Relaxed structures: P63/mmc Re(0001) on P3121 GeO2(10-11)

5 cells of Re(0001) on 1 of GeO2(10-11), with [1-100] along [1-210]; the film is strained by +3.4% and +3.0% in the plane and −2.0% along its normal. The learned potential PET-MAD placed the film on the substrate, for up to three pairs of terminations. DFT then relaxed up to 6 Å on each side of the interface, with the rest of the substrate held and the rest of the film rigid, and the same atoms of each slab alone.

The interface (Ge18O36Re30), relaxed in r2SCAN+rVV10:
84
Lattice="4.9275 0 0 -2.4637 7.081 0 0 0 46.08" pbc="T T F"
O 1.524 1.927 7.117
O -0.445 4.033 7.826
Ge 0.605 2.662 8.268
O 2.32 5.785 8.413
Ge -1.002 5.257 8.864
O -0.179 6.808 8.962
Ge 1.492 7.062 9.216
O -0.537 1.62 9.273
O 1.402 3.348 9.753
O -1.032 4.797 10.574
O 1.804 6.716 11.17
Ge 1.156 2.746 11.346
O 2.004 1.218 11.646
Ge 2.807 5.279 11.808
O -0.425 2.464 12.033
Ge 3.618 1 12.235
O 1.726 4.053 12.378
O -1.168 5.784 13.165
O 3.76 0.464 13.877
O 1.726 2.195 14.663
Ge -1.364 5.299 14.838
O -0.559 3.769 15.128
Ge 2.727 0.869 15.224
O 1.905 5.05 15.319
Ge 1.1 3.521 15.609
O -0.737 6.625 15.784
O 3.76 1.275 16.571
O 1.296 3.035 17.282
O -0.737 4.766 18.069
Ge 3.564 0.789 18.244
O 1.905 6.341 18.533
Ge 0.264 3.441 18.629
O 1.905 0.541 18.725
Ge -1.364 6.092 19.014
O 4.19 2.115 19.189
O 1.296 3.846 19.976
O -1.168 5.607 20.687
O 4.262 0.243 21.351
Ge 1.078 3.367 21.642
O 1.884 1.822 21.814
Ge 2.725 6 22.044
O -0.576 3.093 22.121
Ge 3.543 1.544 22.256
O 1.657 4.723 22.561
O -1.195 6.32 23.445
O 3.621 0.904 23.865
O 1.934 3.028 24.721
Ge -1.283 6.02 25.164
Ge 2.892 1.653 25.261
O -0.414 4.615 25.788
O 2.027 5.795 25.829
O 1.861 0.363 25.995
Ge 1.325 4.064 26.097
O 4.281 1.853 26.262
Re 4.274 1.8 28.217
Re 1.88 0.382 28.256
Re 1.839 3.213 28.341
Re -0.574 4.617 28.271
Re 1.938 6.035 28.256
Re 0.246 0.382 30.319
Re 2.719 4.649 30.343
Re 0.245 6.05 30.317
Re 2.722 1.747 30.378
Re 0.251 3.217 30.355
Re 1.869 0.331 32.611
Re -0.588 1.761 32.613
Re 1.884 3.175 32.618
Re -0.582 4.602 32.612
Re 1.883 6.007 32.608
Re 0.24 0.351 34.727
Re 2.704 1.767 34.727
Re 0.24 3.183 34.727
Re 2.704 4.599 34.727
Re 0.24 6.016 34.727
Re 1.879 0.354 36.958
Re -0.585 1.77 36.958
Re 1.879 3.187 36.958
Re -0.585 4.603 36.958
Re 1.879 6.019 36.958
Re 0.236 0.356 38.997
Re 2.7 1.772 38.997
Re 0.236 3.188 38.997
Re 2.7 4.605 38.997
Re 0.236 6.021 38.997

The strained slab of P63/mmc Re(0001) alone (Re30), relaxed in r2SCAN+rVV10:
30
Lattice="4.9275 0 0 -2.4637 7.081 0 0 0 24" pbc="T T F"
Re 1.928 0.347 6.646
Re -0.536 1.763 6.646
Re 1.928 3.179 6.646
Re -0.536 4.595 6.646
Re 1.928 6.011 6.646
Re 0.289 0.351 8.682
Re 2.753 1.767 8.682
Re 0.289 3.183 8.682
Re 2.753 4.599 8.682
Re 0.289 6.015 8.682
Re 1.905 0.339 10.962
Re -0.558 1.755 10.962
Re 1.905 3.171 10.962
Re -0.558 4.587 10.962
Re 1.905 6.003 10.962
Re 0.262 0.351 13.07
Re 2.725 1.768 13.07
Re 0.262 3.184 13.07
Re 2.725 4.6 13.07
Re 0.262 6.016 13.07
Re 1.9 0.354 15.301
Re -0.564 1.771 15.301
Re 1.9 3.187 15.301
Re -0.564 4.603 15.301
Re 1.9 6.019 15.301
Re 0.258 0.356 17.34
Re 2.721 1.773 17.34
Re 0.258 3.189 17.34
Re 2.721 4.605 17.34
Re 0.257 6.021 17.34
